Relaxed structures from a DFT study of the Ru-rich antiphase boundary on (1 1 1) with displacement vector 1/2[1 -1 1] in CsCl-type RuAl

They can include metastable forms and reference structures, such as a clean host or a free molecule. Learned potentials proposed many of the starting structures, and made any amorphous part.

The faulted cell (Al20Ru22), relaxed in r2SCAN:
{"group": "P-1", "cell": {"a": 4.219, "b": 4.219, "c": 36.489, "alpha": 90.0, "beta": 90.0, "gamma": 60.0}, "sites": [["Al", "2i", 0.0003, 0.9998, 0.929], ["Al", "2i", 0.0003, 0.9998, 0.571], ["Al", "2i", 0.0006, 0.9997, 0.7114], ["Al", "2i", 0.0007, 0.9996, 0.7886], ["Al", "2i", 0.3328, 0.3337, 0.1639], ["Al", "2i", 0.3329, 0.3335, 0.3818], ["Al", "2i", 0.3333, 0.3334, 0.0234], ["Al", "2i", 0.3335, 0.3332, 0.5234], ["Al", "2i", 0.3338, 0.333, 0.8818], ["Al", "2i", 0.3339, 0.3331, 0.6638], ["Ru", "1a", 0, 0, 0], ["Ru", "1b", 0, 0, 0.5], ["Ru", "2i", 0.0005, 0.9996, 0.8579], ["Ru", "2i", 0.0005, 0.9998, 0.6421], ["Ru", "2i", 0.3325, 0.3338, 0.2369], ["Ru", "2i", 0.3327, 0.3336, 0.3085], ["Ru", "2i", 0.333, 0.3336, 0.094], ["Ru", "2i", 0.3331, 0.3335, 0.4529], ["Ru", "2i", 0.3335, 0.3331, 0.9529], ["Ru", "2i", 0.3337, 0.3331, 0.594], ["Ru", "2i", 0.3339, 0.3331, 0.7369], ["Ru", "2i", 0.334, 0.3329, 0.8085]]}
